Relaxed structures: I4122 CdAs2(110) on P42/mnm MgF2(101)

2 cells of CdAs2(110) on 2 of MgF2(101), with [001] along [010]; the film is strained by −2.4% and −2.8% in the plane and +1.9% along its normal. The learned potential PET-MAD placed the film on the substrate, for up to three pairs of terminations. DFT then relaxed up to 6 Å on each side of the interface, with the rest of the substrate held and the rest of the film rigid, and the same atoms of each slab alone.

The interface (32 As, 16 Cd, 64 F and 32 Mg atoms), relaxed in r2SCAN+rVV10:
144
Lattice="4.5863 0 0 0 10.99 0 0 0 57.6" pbc="T T F"
F 0.908 2.258 7.094
F 1.381 5.004 7.092
F 0.908 7.753 7.094
F 1.381 10.499 7.092
Mg 0.13 0.723 7.881
Mg 2.162 3.471 7.88
Mg 0.13 6.218 7.881
Mg 2.162 8.966 7.88
F 3.187 1.837 8.547
F 3.69 4.585 8.548
F 3.187 7.332 8.547
F 3.69 10.079 8.548
F 0.902 0.598 9.671
F 1.39 3.345 9.671
F 0.902 6.093 9.671
F 1.39 8.84 9.671
Mg 2.314 1.75 10.381
Mg 4.566 4.497 10.381
Mg 2.314 7.245 10.381
Mg 4.566 9.992 10.381
F 3.191 0.156 11.146
F 3.689 2.903 11.146
F 3.191 5.651 11.146
F 3.689 8.398 11.146
F 1.388 1.682 12.156
F 0.905 4.429 12.156
F 1.388 7.177 12.156
F 0.905 9.924 12.156
Mg 2.293 0.093 12.921
Mg 0 2.84 12.921
Mg 2.293 5.588 12.921
Mg 0 8.335 12.921
F 3.682 1.252 13.685
F 3.198 3.999 13.685
F 3.682 6.747 13.685
F 3.198 9.494 13.685
F 1.388 0.015 14.682
F 0.905 2.762 14.682
F 1.388 5.51 14.682
F 0.905 8.257 14.682
Mg 0 1.173 15.447
Mg 2.293 3.921 15.447
Mg 0 6.668 15.447
Mg 2.293 9.416 15.447
F 3.198 2.332 16.212
F 3.682 5.08 16.212
F 3.198 7.827 16.212
F 3.682 10.575 16.212
F 0.905 1.095 17.208
F 1.388 3.842 17.208
F 0.905 6.59 17.208
F 1.388 9.338 17.208
Mg 2.293 2.254 17.973
Mg 0 5.001 17.973
Mg 2.293 7.749 17.973
Mg 0 10.496 17.973
F 3.198 0.665 18.738
F 3.682 3.413 18.738
F 3.198 6.16 18.738
F 3.682 8.908 18.738
F 1.388 2.175 19.735
F 0.905 4.923 19.735
F 1.388 7.67 19.735
F 0.905 10.418 19.735
Mg 2.293 0.587 20.499
Mg 0 3.334 20.499
Mg 2.293 6.082 20.499
Mg 0 8.829 20.499
F 3.708 7.22 21.248
F 3.695 1.736 21.279
F 3.172 4.472 21.259
F 3.18 9.976 21.263
F 1.413 0.537 22.284
F 0.884 3.267 22.29
F 1.406 6.019 22.288
F 0.879 8.785 22.283
Mg 2.273 4.401 23.044
Mg 0.01 7.181 23.03
Mg 0.014 1.66 23.075
Mg 2.287 9.931 23.056
F 3.706 5.544 23.72
F 3.129 8.267 23.717
F 3.727 0.049 23.782
F 3.198 2.829 23.807
F 0.901 1.597 24.887
F 1.396 4.326 24.893
F 0.842 7.098 24.875
F 1.435 9.859 24.875
Mg 4.489 5.445 25.485
Mg 2.37 8.224 25.531
Mg 2.393 2.667 25.604
Mg 4.514 10.933 25.629
F 3.08 6.574 26.211
F 3.763 9.298 26.194
F 3.235 1.156 26.303
F 3.614 3.983 26.375
Cd 2.68 5.336 28.21
As 1.887 0.993 29.23
As 3.316 10.016 29.27
As 4.447 6.658 29.518
As 0.758 4.39 29.554
Cd 3.591 2.513 30.483
Cd 1.598 8.489 30.5
As 0.932 1.062 31.498
As 4.256 9.963 31.536
As 2.08 4.426 31.64
As 3.17 6.602 31.622
Cd 2.602 0.046 33.341
Cd 0.321 5.528 33.362
As 4.312 1.095 35.131
As 3.197 4.485 35.133
As 2.019 6.59 35.131
As 0.904 9.98 35.133
Cd 1.464 2.787 36.236
Cd 3.757 8.282 36.236
As 3.208 1.091 37.309
As 4.313 4.493 37.305
As 0.914 6.586 37.309
As 2.02 9.988 37.305
Cd 0.317 0.035 39.105
Cd 2.61 5.529 39.105
As 2.019 1.095 40.894
As 0.904 4.485 40.896
As 4.312 6.59 40.894
As 3.197 9.98 40.896
Cd 3.757 2.787 41.998
Cd 1.464 8.282 41.998
As 0.914 1.091 43.072
As 2.02 4.493 43.068
As 3.208 6.586 43.072
As 4.313 9.988 43.068
Cd 2.61 0.035 44.868
Cd 0.317 5.529 44.868
As 4.333 1.106 46.613
As 0.881 9.959 46.609
As 3.223 4.479 46.661
As 2.005 6.574 46.654
Cd 3.844 8.129 47.746
Cd 1.382 2.92 47.754
As 3.138 1.129 48.735
As 2.1 9.935 48.717
As 4.251 4.537 48.87
As 0.983 6.527 48.868
Cd 0.274 10.903 50.376

The strained slab of I4122 CdAs2(110) alone (32 As and 16 Cd atoms), relaxed in r2SCAN+rVV10:
48
Lattice="4.5863 0 0 0 10.99 0 0 0 35.84" pbc="T T F"
Cd 2.586 5.516 7.041
As 1.864 1.006 8.112
As 3.303 10.048 8.112
As 0.706 4.36 8.305
As 4.459 6.682 8.301
Cd 3.568 2.507 9.383
Cd 1.594 8.543 9.37
As 0.926 1.071 10.377
As 2.018 4.447 10.39
As 3.151 6.615 10.39
As 4.24 9.977 10.378
Cd 2.584 0.03 12.183
Cd 0.29 5.532 12.166
As 4.287 1.092 13.95
As 3.172 4.481 13.953
As 1.994 6.587 13.95
As 0.879 9.976 13.953
Cd 1.439 2.783 15.055
Cd 3.732 8.278 15.055
As 3.183 1.087 16.129
As 4.288 4.49 16.124
As 0.89 6.582 16.129
As 1.995 9.985 16.124
Cd 0.292 0.031 17.925
Cd 2.585 5.526 17.925
As 1.994 1.092 19.713
As 0.879 4.481 19.715
As 4.287 6.587 19.713
As 3.172 9.976 19.715
Cd 3.732 2.783 20.818
Cd 1.439 8.278 20.818
As 0.89 1.087 21.891
As 1.995 4.49 21.887
As 3.183 6.582 21.891
As 4.288 9.985 21.887
Cd 2.585 0.031 23.687
Cd 0.292 5.526 23.687
As 4.308 1.102 25.433
As 0.856 9.955 25.429
As 3.198 4.475 25.481
As 1.98 6.57 25.474
Cd 1.357 2.916 26.573
Cd 3.82 8.125 26.565
As 2.075 9.931 27.536
As 3.114 1.125 27.554
As 4.226 4.533 27.69
As 0.958 6.523 27.688
Cd 0.249 10.899 29.195
